Relaxed point defects in MgGa2SiN4 (I-42m)

Each is one defect in a periodic cell, named by the atoms that it adds and removes. Nearby atoms may have rearranged, and its site needn't be the most stable one. Unless it was free, the lattice is the bulk crystal's, which may come from another functional.

N in place of one Ga atom (Ga19Mg10N41Si10, charge -2), loosely relaxed in r2SCAN:
80
Lattice="-4.5381 0 8.505 -9.0762 4.5381 0 -6.8072 -6.8072 -4.2525" pbc="T T T"
Mg -6.813 -6.755 -4.178
N -8.208 -5.648 -3.352
N -10.108 -3.533 -3.255
Ga -13.565 -2.322 -2.153
Ga -11.322 -4.547 -2.132
Ga -9.109 -2.275 -2.122
Ga -11.358 -0.002 -2.136
N -6.114 -4.211 -1.873
N -14.747 -1.357 -1.067
N -10.346 -5.816 -1.02
N -12.326 -3.313 -1.017
N -10.391 -1.241 -1.03
N -5.806 -1.246 -1.023
N -7.819 1.245 -1.034
N -12.314 1.27 -1.022
N -7.998 -3.076 -0.895
Mg -9.042 -4.521 -0.079
Si -15.86 -2.238 -0.074
Mg -13.722 0.072 -0.118
Mg -13.614 -4.538 0.02
Si -11.361 -2.262 -0.002
Si -6.858 -2.25 -0.008
Mg -9.078 -0.031 -0.001
Mg -4.527 0.004 -0.003
Si -11.334 2.259 0.015
Si -6.809 2.252 -0.019
N -14.891 -3.258 0.998
N -10.364 -3.273 1.031
N -5.843 -3.244 1.047
N -16.879 -1.259 0.982
N -3.295 -1.302 1.024
N -12.377 -1.24 0.999
N -10.334 1.245 1.043
N -5.799 1.265 1.021
N -7.805 3.247 1.005
N -7.803 -1.209 1.097
Ga -11.351 -4.534 2.14
Ga -18.15 -2.265 2.093
Ga -13.614 -2.26 2.104
Ga -9.084 -2.275 2.116
Ga -4.56 -2.279 2.12
Ga -15.895 0.005 2.102
Ga -11.361 -0.032 2.138
Ga -2.262 0.028 2.081
Ga -9.075 2.271 2.127
Ga -6.801 0.022 2.155
N -10.069 -5.559 3.222
N -17.167 -3.544 3.198
N -12.636 -3.541 3.222
N -8.092 -3.547 3.239
N -14.628 -1.001 3.211
N -5.543 -1.003 3.246
N -12.622 0.999 3.225
N -10.087 3.538 3.208
N -10.109 -1.059 3.279
N -8.085 1.01 3.253
Si -13.642 -4.582 4.245
Mg -15.868 -2.299 4.204
Mg -6.825 -2.27 4.25
Si -13.621 -0.01 4.24
Mg -11.356 2.278 4.215
Si -9.049 -4.594 4.257
Si -9.093 -0.013 4.259
Si -4.536 0 4.254
Mg -11.366 -2.405 4.383
N -17.103 -1.057 5.244
N -10.119 1 5.244
N -12.628 -1.015 5.26
N -8.067 -0.992 5.282
N -14.624 1.002 5.262
N -5.536 0.997 5.288
N -12.611 3.524 5.268
N -9.968 -3.633 5.4
Ga -9.105 2.275 6.322
Ga -9.047 -2.261 6.429
Ga -11.359 -0.019 6.363
Ga -6.804 0.007 6.405
Ga -13.62 2.265 6.381
N -7.875 1.283 7.41
N -5.786 -1.276 7.493

N in place of one Ga atom (Ga19Mg10N41Si10, charge -4), loosely relaxed in r2SCAN:
80
Lattice="-4.5381 0 8.505 -9.0762 4.5381 0 -6.8072 -6.8072 -4.2525" pbc="T T T"
Mg -6.5 -6.084 -3.379
N -8.365 -5.673 -3.24
N -10.126 -3.519 -3.24
N -5.634 -4.345 -2.706
Ga -11.296 -4.575 -2.112
Ga -13.45 -2.354 -2.074
Ga -9.078 -2.308 -2.103
Ga -11.346 -0.015 -2.09
N -12.412 1.275 -1.073
N -10.36 -5.854 -0.985
N -12.25 -3.367 -0.96
N -14.825 -1.68 -1.027
N -10.347 -1.265 -0.983
N -5.818 -1.225 -1.006
N -7.834 1.247 -0.999
N -7.918 -3.157 -0.931
Mg -14.178 0.144 -0.697
Mg -8.995 -4.579 -0.074
Mg -13.618 -4.536 0.037
Si -15.892 -2.409 -0.005
Si -6.882 -2.239 -0.006
Mg -9.088 -0.026 0.042
Mg -4.547 -0.004 0.041
Si -11.403 2.254 -0.03
Si -6.837 2.276 0.016
Si -11.305 -2.302 0.051
N -5.847 -3.296 0.943
N -16.884 -1.352 1.007
N -12.34 -1.329 1.032
N -3.355 -1.343 1.025
N -10.377 1.261 0.989
N -5.808 1.273 1.044
N -7.791 3.294 1.028
N -14.926 -3.374 1.105
N -10.301 -3.317 1.071
N -7.801 -1.218 1.099
Ga -13.618 -2.3 2.084
Ga -4.607 -2.346 2.078
Ga -2.333 -0.078 2.128
Ga -15.866 -0.045 2.055
Ga -11.401 -0.009 2.062
Ga -9.103 2.309 2.072
Ga -11.31 -4.569 2.201
Ga -18.2 -2.252 2.177
Ga -9.044 -2.317 2.184
Ga -6.809 0.023 2.169
N -17.184 -3.559 3.229
N -12.652 -3.587 3.249
N -7.967 -3.599 3.206
N -14.603 -1.027 3.19
N -10.083 -0.95 3.181
N -5.55 -1.027 3.245
N -12.653 0.984 3.214
N -8.089 1.065 3.215
N -10.172 3.426 3.249
N -10.037 -5.52 3.285
Mg -15.851 -2.304 4.174
Mg -11.425 -2.239 4.204
Si -13.651 -0.012 4.244
Si -9.094 0.043 4.22
Si -13.674 -4.598 4.286
Mg -6.829 -2.278 4.287
Si -4.557 -0.02 4.286
Mg -11.429 2.23 4.268
Si -9.04 -4.524 4.377
N -9.843 -3.077 4.97
N -8.011 -0.864 5.24
N -16.991 -1.083 5.262
N -12.653 -1.003 5.27
N -14.615 1.001 5.292
N -10.146 0.986 5.26
N -5.529 1.009 5.306
N -12.637 3.518 5.314
Ga -9.026 -2.097 6.337
Ga -11.387 -0.022 6.38
Ga -9.143 2.213 6.395
Ga -6.763 0.041 6.456
Ga -13.656 2.297 6.451
N -5.873 -1.304 7.473
N -7.898 1.252 7.468

N in place of one Ga atom (Ga19Mg10N41Si10, charge +1, atomic moments summing to 0.8 μB), loosely relaxed in r2SCAN:
80
Lattice="-4.5381 0 8.505 -9.0762 4.5381 0 -6.8072 -6.8072 -4.2525" pbc="T T T"
N -8.177 -5.622 -3.339
N -10.082 -3.548 -3.236
Ga -9.022 -2.326 -2.198
Ga -11.372 -4.534 -2.134
Ga -13.641 -2.237 -2.148
Ga -11.299 -0.024 -2.12
N -6.55 -4.371 -1.933
N -7.475 -3.491 -1.175
N -14.994 -0.95 -1.144
N -10.37 -5.803 -1.044
N -12.385 -3.243 -1.035
N -10.275 -1.329 -1.044
N -5.772 -1.251 -1.001
N -12.312 1.234 -1.015
N -7.808 1.27 -1.022
Mg -9.045 -4.555 -0.108
Si -11.327 -2.286 -0.018
Si -6.695 -2.309 0.014
Si -15.965 -2.148 -0.044
Mg -9.057 -0.022 -0.009
Mg -4.51 0.04 -0.002
Mg -0.038 0.005 0.026
Si -11.327 2.26 0.009
Si -6.809 2.283 -0.007
Mg -13.566 0.035 0.053
N -14.884 -3.146 0.912
N -10.314 -3.316 0.974
N -7.817 -1.368 0.969
N -12.317 -1.267 1.004
N -3.288 -1.293 1.013
N -16.931 -1.201 1.043
N -10.324 1.249 1.034
N -5.819 1.264 1.014
N -7.816 3.289 1.033
N -5.781 -3.301 1.095
Ga -11.358 -4.547 2.106
Ga -9.099 -2.313 2.127
Ga -18.186 -2.248 2.13
Ga -13.606 -2.244 2.106
Ga -11.326 -0.02 2.145
Ga -6.811 -0.032 2.1
Ga -2.296 0.026 2.073
Ga -9.078 2.274 2.131
Ga -4.516 -2.269 2.162
Ga -15.919 0.008 2.198
N -17.156 -3.51 3.212
N -12.619 -3.524 3.202
N -14.617 -1.006 3.243
N -5.56 -1.017 3.231
N -12.588 0.99 3.243
N -8.086 0.967 3.209
N -10.079 3.598 3.197
N -10.121 -5.543 3.261
N -8.164 -3.532 3.346
N -10.093 -1.068 3.256
Si -13.629 -4.557 4.213
Si -9.089 -0.025 4.249
Si -4.557 0.007 4.242
Mg -11.341 2.3 4.232
Mg -6.833 2.275 4.23
Si -9.133 -4.613 4.331
Mg -15.88 -2.277 4.257
Mg -11.361 -2.342 4.315
Mg -6.813 -2.275 4.288
Si -13.596 -0.009 4.261
N -10.084 1.017 5.245
N -17.138 -1.015 5.303
N -12.58 -1.016 5.287
N -8.098 -1.027 5.292
N -14.603 0.991 5.278
N -5.564 1.009 5.261
N -12.618 3.548 5.266
N -10.223 -3.691 5.589
Ga -9.097 2.329 6.309
Ga -11.327 0.019 6.383
Ga -6.814 0.006 6.379
Ga -13.61 2.275 6.376
Ga -9.036 -2.259 6.458
N -7.853 1.313 7.395
N -5.809 -1.276 7.471

N in place of one Ga atom (Ga19Mg10N41Si10, charge -1, atomic moments summing to 0.7 μB), loosely relaxed in r2SCAN:
80
Lattice="-4.5381 0 8.505 -9.0762 4.5381 0 -6.8072 -6.8072 -4.2525" pbc="T T T"
Mg -6.827 -6.769 -4.195
N -8.174 -5.611 -3.338
N -10.11 -3.535 -3.254
Ga -13.544 -2.332 -2.202
Ga -11.338 -4.544 -2.143
Ga -9.105 -2.284 -2.115
Ga -11.336 -0.004 -2.132
N -5.824 -4.335 -1.678
N -14.824 -1.202 -1.259
N -10.361 -5.808 -1.03
N -12.352 -3.292 -1.021
N -5.821 -1.265 -1.024
N -10.382 -1.247 -1.023
N -7.82 1.249 -1.04
N -12.306 1.267 -1.021
N -7.961 -3.139 -0.943
Mg -9.075 -4.504 -0.083
Si -15.899 -2.169 -0.095
Si -11.361 -2.261 -0.003
Si -6.879 -2.271 -0.009
Mg -9.08 -0.024 0.001
Mg -4.536 0.011 -0.022
Mg -13.632 0.085 0.006
Si -11.329 2.265 0.016
Si -6.805 2.252 -0.035
N -14.88 -3.185 0.927
N -10.376 -3.277 1.029
N -3.296 -1.289 1.016
N -16.893 -1.218 0.977
N -12.371 -1.241 1.003
N -5.807 1.263 1.011
N -7.803 3.247 0.997
N -5.853 -3.247 1.062
N -7.825 -1.233 1.091
N -10.338 1.248 1.054
Ga -11.361 -4.539 2.134
Ga -18.155 -2.265 2.078
Ga -13.607 -2.252 2.111
Ga -9.106 -2.284 2.13
Ga -4.562 -2.263 2.126
Ga -15.912 0.02 2.131
Ga -6.813 0.01 2.141
Ga -2.271 0.052 2.063
Ga -9.07 2.27 2.125
Ga -11.354 -0.035 2.16
N -10.077 -5.571 3.216
N -17.16 -3.536 3.18
N -12.632 -3.534 3.22
N -14.629 -0.994 3.206
N -5.556 -1.001 3.243
N -12.622 1.005 3.222
N -10.067 3.579 3.184
N -8.132 -3.549 3.287
N -10.127 -1.085 3.305
N -8.096 0.996 3.252
Si -13.637 -4.573 4.244
Mg -15.849 -2.308 4.191
Si -13.619 -0.005 4.241
Si -4.546 0.004 4.245
Mg -11.348 2.294 4.198
Si -9.051 -4.656 4.272
Mg -6.828 -2.269 4.255
Si -9.105 -0.024 4.262
Mg -6.815 2.266 4.26
Mg -11.384 -2.437 4.447
N -17.071 -1.075 5.244
N -10.115 1.011 5.238
N -12.634 -1.013 5.265
N -8.092 -1.018 5.291
N -14.625 1.006 5.26
N -5.549 0.996 5.281
N -12.611 3.53 5.253
N -10.026 -3.801 5.521
Ga -9.095 2.301 6.291
Ga -11.363 -0.013 6.357
Ga -6.811 0.002 6.398
Ga -13.617 2.27 6.369
Ga -9.055 -2.263 6.451
N -7.868 1.301 7.393
N -5.788 -1.275 7.487

N in place of one Ga atom (Ga19Mg10N41Si10, charge -3, atomic moments summing to 0.7 μB), loosely relaxed in r2SCAN:
80
Lattice="-4.5381 0 8.505 -9.0762 4.5381 0 -6.8072 -6.8072 -4.2525" pbc="T T T"
Mg -6.502 -6.168 -3.486
N -10.143 -3.506 -3.256
N -8.317 -5.613 -3.221
N -5.734 -4.342 -2.517
Ga -11.306 -4.57 -2.125
Ga -13.499 -2.364 -2.071
Ga -9.096 -2.299 -2.115
Ga -11.349 0.008 -2.119
N -12.381 1.275 -1.057
N -10.36 -5.841 -1
N -12.268 -3.358 -0.984
N -7.93 -3.149 -0.959
N -10.376 -1.25 -1.015
N -5.812 -1.236 -1.024
N -7.836 1.251 -1.012
N -14.78 -1.679 -0.942
Mg -13.933 0.025 -0.417
Mg -8.996 -4.571 -0.098
Mg -13.639 -4.528 0.03
Si -15.891 -2.408 0.017
Si -11.335 -2.283 0.019
Si -6.869 -2.258 -0.036
Mg -9.092 -0.021 0.01
Mg -4.55 -0.009 0.041
Si -11.375 2.261 -0.014
Si -6.846 2.273 0.013
N -10.327 -3.289 1.046
N -5.83 -3.283 0.952
N -16.895 -1.338 1.015
N -12.388 -1.281 0.99
N -3.331 -1.327 1.025
N -10.367 1.248 1.005
N -5.817 1.272 1.034
N -7.808 3.285 1.031
N -14.938 -3.383 1.133
N -7.796 -1.214 1.063
Ga -15.853 -0.037 2.032
Ga -13.633 -2.296 2.095
Ga -9.055 -2.274 2.112
Ga -4.587 -2.323 2.085
Ga -11.397 -0.019 2.081
Ga -2.307 -0.048 2.12
Ga -9.11 2.294 2.094
Ga -11.339 -4.548 2.159
Ga -18.202 -2.268 2.153
Ga -6.814 0.023 2.153
N -17.199 -3.55 3.235
N -12.641 -3.568 3.248
N -7.968 -3.537 3.152
N -14.624 -1.015 3.201
N -10.091 -0.999 3.213
N -5.546 -1.014 3.229
N -12.647 0.984 3.214
N -8.096 1.039 3.221
N -10.047 -5.5 3.256
N -10.163 3.442 3.251
Si -8.974 -4.509 4.193
Mg -15.891 -2.281 4.193
Si -13.643 -0.011 4.24
Si -9.094 0.023 4.235
Si -13.672 -4.583 4.283
Mg -11.39 -2.282 4.258
Mg -6.805 -2.256 4.265
Si -4.556 -0.009 4.27
Mg -11.418 2.234 4.265
N -9.847 -3.295 5.095
N -17.097 -1.017 5.253
N -12.645 -1.008 5.263
N -8.026 -0.913 5.25
N -14.619 1.007 5.277
N -10.14 0.98 5.265
N -5.542 1.01 5.294
N -12.642 3.523 5.3
Ga -9.019 -2.132 6.38
Ga -11.387 -0.02 6.378
Ga -9.145 2.206 6.417
Ga -13.653 2.302 6.441
Ga -6.768 0.03 6.452
N -5.848 -1.289 7.488
N -7.886 1.244 7.48

N in place of one Si atom (Ga20Mg10N41Si9, charge +1), loosely relaxed in r2SCAN:
80
Lattice="-4.5381 0 8.505 -9.0762 4.5381 0 -6.8072 -6.8072 -4.2525" pbc="T T T"
N -8.077 -5.539 -3.258
N -10.085 -3.538 -3.226
Ga -6.86 -4.569 -2.092
Ga -11.351 -4.537 -2.12
Ga -13.651 -2.316 -2.072
Ga -9.083 -2.267 -2.116
Ga -11.356 0.001 -2.097
N -10.346 -5.795 -1.007
N -12.353 -3.281 -1.002
N -7.817 -3.275 -1.01
N -10.339 -1.26 -1.007
N -5.802 -1.266 -1.017
N -12.355 1.265 -0.981
N -7.822 1.267 -1.021
N -15.016 -1.392 -0.872
Mg -9.067 -4.55 -0.003
N -15.895 -2.27 -0.009
Si -11.34 -2.271 0.006
Si -6.809 -2.265 0.007
Mg -13.631 -0.015 0.019
Mg -9.082 0.015 0.034
Mg -4.533 0.014 0.002
Si -11.34 2.286 0.031
Si -6.814 2.266 0
N -15.008 -3.155 0.874
N -16.771 -1.388 0.873
N -10.336 -3.285 1.018
N -5.797 -3.272 1.022
N -12.347 -1.259 1.019
N -7.814 -1.269 1.033
N -5.81 1.271 1.029
N -7.82 3.28 1.028
N -3.24 -1.234 1.078
N -10.334 1.31 1.094
Ga -11.352 -4.548 2.1
Ga -18.132 -2.319 2.071
Ga -9.076 -2.288 2.122
Ga -4.535 -2.265 2.138
Ga -13.65 -2.228 2.084
Ga -15.846 -0.036 2.089
Ga -11.347 -0.005 2.146
Ga -6.81 -0.004 2.13
Ga -2.245 0.055 2.165
Ga -9.033 2.299 2.178
N -10.053 -5.568 3.172
N -8.071 -3.6 3.197
N -17.154 -3.529 3.226
N -12.651 -3.531 3.168
N -14.634 -1.019 3.235
N -10.084 -1.033 3.232
N -5.552 -1.01 3.229
N -12.617 0.999 3.239
N -8.073 0.994 3.248
N -9.956 3.668 3.384
Si -13.639 -4.526 4.222
Mg -6.818 -2.296 4.233
Si -4.553 -0.005 4.247
Si -9.085 -4.578 4.252
Mg -15.905 -2.27 4.288
Mg -11.364 -2.296 4.251
Si -13.623 -0.007 4.261
Si -9.086 -0.023 4.252
Mg -11.343 2.276 4.254
Mg -6.826 2.273 4.253
N -10.1 -3.592 5.305
N -17.196 -1.024 5.342
N -12.617 -1.017 5.277
N -8.088 -1.037 5.27
N -14.639 0.988 5.281
N -10.099 0.993 5.257
N -5.56 0.997 5.269
N -12.625 3.519 5.26
Ga -9.134 2.291 6.33
Ga -9.084 -2.288 6.393
Ga -11.356 -0.007 6.382
Ga -6.825 -0.015 6.36
Ga -13.633 2.258 6.376
N -7.835 1.298 7.421
N -5.817 -1.267 7.481
Mg -4.535 -0.004 8.47

N in place of one Si atom (Ga20Mg10N41Si9, charge +3), loosely relaxed in r2SCAN:
80
Lattice="-4.5381 0 8.505 -9.0762 4.5381 0 -6.8072 -6.8072 -4.2525" pbc="T T T"
Mg -6.813 -6.794 -4.238
N -8.084 -5.528 -3.243
N -10.099 -3.55 -3.214
Ga -6.861 -4.449 -2.207
Ga -13.559 -2.322 -2.179
Ga -11.362 -4.549 -2.109
Ga -9.106 -2.273 -2.108
Ga -11.331 0.023 -2.102
N -14.585 -0.949 -1.413
N -10.353 -5.79 -0.985
N -12.377 -3.283 -1.007
N -7.823 -3.285 -1.015
N -10.363 -1.259 -1.006
N -5.795 -1.28 -1.02
N -7.824 1.248 -1.021
N -12.31 1.314 -1.007
Mg -9.072 -4.557 0.008
Si -11.358 -2.276 0.004
Si -6.808 -2.275 -0.003
Mg -9.088 -0.001 0.031
Mg -4.54 -0.027 0.042
Mg -13.553 0.056 0.009
Si -6.833 2.231 0.019
Si -11.313 2.304 0.047
N -16.165 -2.55 0.325
N -15.113 -3.184 0.935
N -16.783 -1.481 0.923
N -10.352 -3.287 1.016
N -5.798 -3.292 1.014
N -12.377 -1.273 1.024
N -7.809 -1.276 1.022
N -5.812 1.255 1.038
N -7.828 3.269 1.035
N -3.218 -1.24 1.111
N -10.326 1.308 1.105
Ga -11.372 -4.541 2.096
Ga -9.081 -2.279 2.095
Ga -4.539 -2.271 2.147
Ga -13.649 -2.216 2.127
Ga -15.815 -0.026 2.118
Ga -11.35 -0.011 2.141
Ga -6.809 -0.021 2.131
Ga -18.243 -2.355 2.18
Ga -2.279 0.091 2.177
Ga -9.007 2.25 2.181
N -8.057 -3.586 3.143
N -10.082 -5.548 3.2
N -17.171 -3.544 3.246
N -12.682 -3.544 3.168
N -14.642 -1.024 3.249
N -10.072 -1.022 3.211
N -5.546 -1.013 3.227
N -12.633 0.974 3.225
N -8.064 0.986 3.258
N -9.917 3.703 3.456
Si -13.658 -4.537 4.237
Si -9.069 -4.539 4.203
Mg -11.393 -2.256 4.198
Mg -6.817 -2.288 4.223
Mg -15.88 -2.301 4.267
Si -13.626 -0.013 4.273
Si -9.08 -0.028 4.253
Si -4.564 -0.004 4.253
Mg -11.405 2.208 4.266
Mg -6.841 2.266 4.264
N -10.055 -3.483 5.206
N -17.12 -0.968 5.255
N -12.631 -1.029 5.282
N -8.069 -1.024 5.266
N -14.632 1.005 5.273
N -10.109 0.983 5.256
N -5.566 0.997 5.275
N -12.618 3.516 5.258
Ga -9.061 -2.255 6.384
Ga -11.373 -0.036 6.391
Ga -6.811 -0.021 6.37
Ga -13.632 2.248 6.39
Ga -9.18 2.163 6.443
N -5.793 -1.257 7.492
N -7.842 1.253 7.461

N in place of one Si atom (Ga20Mg10N41Si9, charge -1), loosely relaxed in r2SCAN:
80
Lattice="-4.5381 0 8.505 -9.0762 4.5381 0 -6.8072 -6.8072 -4.2525" pbc="T T T"
Mg -6.803 -6.786 -4.205
N -8.076 -5.502 -3.235
N -10.095 -3.532 -3.235
Ga -11.357 -4.525 -2.112
Ga -6.729 -4.541 -2.124
Ga -9.077 -2.283 -2.118
Ga -13.639 -2.19 -2.112
Ga -11.355 0.003 -2.14
N -14.754 -1.121 -1.119
N -10.349 -5.792 -1.005
N -12.357 -3.259 -1.026
N -7.802 -3.271 -1.021
N -10.339 -1.253 -1.024
N -5.785 -1.269 -1.021
N -12.312 1.302 -1.017
N -7.821 1.252 -1.02
Mg -9.011 -4.599 0
Mg -13.683 -4.47 -0.013
Si -11.344 -2.268 -0.011
Si -6.794 -2.273 -0.003
Mg -13.595 0.014 -0.033
Mg -9.086 0.013 0.026
Mg -4.528 -0.015 0.04
Si -11.321 2.301 0.023
Si -6.828 2.255 0.031
N -16.432 -2.813 0.52
N -15.093 -3.266 0.993
N -10.33 -3.293 0.995
N -5.776 -3.259 1.023
N -16.879 -1.48 1.004
N -12.33 -1.255 1.024
N -7.803 -1.26 1.016
N -5.808 1.253 1.041
N -7.809 3.272 1.042
N -3.221 -1.236 1.082
N -10.318 1.313 1.07
Ga -13.696 -2.238 2.023
Ga -15.839 -0.085 2.02
Ga -11.366 -4.537 2.099
Ga -9.073 -2.284 2.093
Ga -4.516 -2.261 2.142
Ga -11.337 0.02 2.133
Ga -6.814 -0.002 2.139
Ga -18.2 -2.318 2.173
Ga -2.206 0.059 2.197
Ga -9.047 2.334 2.204
N -8.05 -3.591 3.116
N -12.686 -3.529 3.148
N -10.11 -5.536 3.222
N -14.609 -1.007 3.204
N -10.069 -1.01 3.203
N -5.544 -1.005 3.228
N -8.074 1.001 3.245
N -17.174 -3.561 3.271
N -12.594 1.014 3.251
N -10.033 3.594 3.356
Si -13.635 -4.537 4.237
Si -9.062 -4.53 4.205
Mg -15.884 -2.273 4.229
Mg -11.379 -2.274 4.185
Mg -6.812 -2.309 4.199
Si -13.612 -0.005 4.242
Si -9.078 -0.018 4.249
Si -4.558 0.008 4.255
Mg -11.326 2.299 4.318
N -10.058 -3.472 5.177
N -17.107 -0.981 5.204
N -5.582 1.027 5.249
N -12.62 -1.023 5.264
N -8.054 -1.024 5.251
N -14.619 0.999 5.263
N -10.095 0.958 5.282
N -12.656 3.534 5.29
Ga -9.069 -2.28 6.358
Ga -11.36 -0.028 6.383
Ga -6.81 -0.004 6.367
Ga -9.136 2.221 6.416
Ga -13.635 2.26 6.385
N -5.787 -1.24 7.494
N -7.829 1.237 7.487

N in place of one Si atom (Ga20Mg10N41Si9, charge -3), loosely relaxed in r2SCAN:
80
Lattice="-4.5381 0 8.505 -9.0762 4.5381 0 -6.8072 -6.8072 -4.2525" pbc="T T T"
Mg -15.898 -2.255 -4.168
N -8.1 -5.532 -3.191
N -10.076 -3.514 -3.235
Ga -11.353 -4.512 -2.155
Ga -6.735 -4.559 -2.127
Ga -9.065 -2.259 -2.134
Ga -13.631 -2.201 -2.106
Ga -11.358 -0.023 -2.14
N -12.301 -3.235 -1.066
N -14.754 -1.132 -1.134
N -10.418 -5.806 -1.035
N -7.807 -3.267 -1.039
N -5.796 -1.266 -1.037
N -10.311 -1.241 -1.016
N -12.31 1.265 -1.007
N -7.831 1.266 -1.021
Mg -9.078 -4.587 -0.054
Mg -13.551 -4.511 -0.035
Si -11.325 -2.258 -0.004
Si -6.797 -2.282 -0.015
Mg -13.601 -0.044 0.002
Mg -9.086 0.036 0.044
Mg -4.543 0.03 -0.028
Si -11.345 2.292 0.029
Si -6.818 2.281 0.003
N -16.909 -2.853 0.428
N -17.097 -1.488 0.906
N -10.331 -3.297 1.003
N -5.792 -3.278 1.004
N -7.807 -1.264 1.003
N -3.312 -1.256 1.011
N -5.817 1.263 1.017
N -7.799 3.274 1.039
N -12.261 -1.231 1.051
N -10.315 1.34 1.08
N -14.511 -3.413 1.174
Ga -15.853 -0.211 1.938
Ga -11.36 -4.537 2.146
Ga -18.281 -2.338 2.149
Ga -9.063 -2.301 2.099
Ga -4.548 -2.277 2.121
Ga -6.823 0.008 2.116
Ga -2.321 0.027 2.136
Ga -13.51 -2.301 2.151
Ga -11.309 0.045 2.151
Ga -9.061 2.399 2.258
N -8.042 -3.616 3.108
N -17.182 -3.539 3.234
N -14.568 -1.011 3.212
N -10.036 -0.999 3.217
N -5.58 -1.015 3.211
N -12.603 1.026 3.25
N -8.056 1.015 3.235
N -10.12 -5.555 3.267
N -12.504 -3.533 3.348
N -10.234 3.585 3.27
Si -9.045 -4.549 4.21
Mg -15.863 -2.286 4.177
Mg -6.827 -2.324 4.193
Si -13.616 0.005 4.241
Si -13.602 -4.537 4.256
Mg -11.295 -2.237 4.283
Si -9.052 0.01 4.26
Si -4.594 -0.012 4.257
Mg -11.388 2.318 4.358
N -10.002 -3.481 5.213
N -17.083 -1.007 5.196
N -12.598 -0.979 5.278
N -8.039 -1.009 5.269
N -14.638 0.993 5.269
N -10.07 0.994 5.269
N -5.545 1.008 5.282
N -12.766 3.495 5.307
Ga -9.07 2.467 6.201
Ga -9.041 -2.282 6.383
Ga -11.331 0.023 6.382
Ga -6.823 0.054 6.401
Ga -13.693 2.254 6.408
N -5.816 -1.237 7.519
N -7.818 1.273 7.519

N in place of one Si atom (Ga20Mg10N41Si9, charge +2, atomic moments summing to 0.7 μB), loosely relaxed in r2SCAN:
80
Lattice="-4.5381 0 8.505 -9.0762 4.5381 0 -6.8072 -6.8072 -4.2525" pbc="T T T"
Mg -6.812 -6.792 -4.238
N -8.083 -5.525 -3.24
N -10.099 -3.544 -3.222
Ga -6.822 -4.467 -2.191
Ga -13.572 -2.278 -2.171
Ga -11.365 -4.535 -2.111
Ga -9.097 -2.274 -2.111
Ga -11.348 0.013 -2.119
N -14.682 -1.045 -1.271
N -10.353 -5.786 -0.99
N -12.376 -3.278 -1.009
N -7.819 -3.283 -1.014
N -10.357 -1.258 -1.013
N -5.793 -1.278 -1.02
N -12.32 1.3 -1.002
N -7.822 1.254 -1.024
Mg -9.064 -4.556 0.004
Si -11.354 -2.276 -0.003
Si -6.809 -2.273 -0.001
Mg -13.569 0.045 0.012
Mg -9.09 0.002 0.024
Mg -4.538 -0.027 0.037
Si -6.832 2.239 0.021
Si -11.319 2.3 0.028
N -16.172 -2.556 0.33
N -15.117 -3.187 0.939
N -16.789 -1.489 0.93
N -10.346 -3.287 1.013
N -5.797 -3.281 1.018
N -12.363 -1.272 1.023
N -7.81 -1.267 1.02
N -5.81 1.257 1.035
N -7.824 3.273 1.037
N -3.218 -1.24 1.103
N -10.325 1.314 1.095
Ga -11.364 -4.541 2.096
Ga -9.079 -2.277 2.099
Ga -4.538 -2.27 2.143
Ga -13.639 -2.212 2.121
Ga -15.815 -0.019 2.119
Ga -11.343 -0.006 2.134
Ga -6.81 -0.017 2.13
Ga -18.243 -2.353 2.183
Ga -2.278 0.093 2.17
Ga -9.006 2.255 2.173
N -8.061 -3.587 3.142
N -10.079 -5.547 3.196
N -17.168 -3.545 3.243
N -12.677 -3.544 3.165
N -14.629 -1.022 3.239
N -10.075 -1.015 3.21
N -5.545 -1.01 3.228
N -12.626 0.979 3.223
N -8.063 0.993 3.258
N -9.929 3.691 3.466
Si -13.652 -4.534 4.239
Si -9.063 -4.54 4.219
Mg -11.369 -2.266 4.203
Mg -6.819 -2.292 4.223
Si -9.079 -0.029 4.247
Mg -15.884 -2.28 4.265
Si -13.622 -0.01 4.266
Si -4.563 0 4.252
Mg -11.404 2.211 4.269
Mg -6.839 2.277 4.257
N -10.067 -3.5 5.205
N -17.124 -0.987 5.243
N -12.623 -1.028 5.275
N -8.072 -1.023 5.264
N -14.627 1.001 5.27
N -10.106 0.984 5.256
N -5.567 1.002 5.271
N -12.62 3.518 5.257
Ga -9.069 -2.276 6.372
Ga -11.371 -0.036 6.391
Ga -6.812 -0.024 6.364
Ga -13.639 2.25 6.387
Ga -9.176 2.166 6.442
N -5.789 -1.248 7.492
N -7.837 1.255 7.46
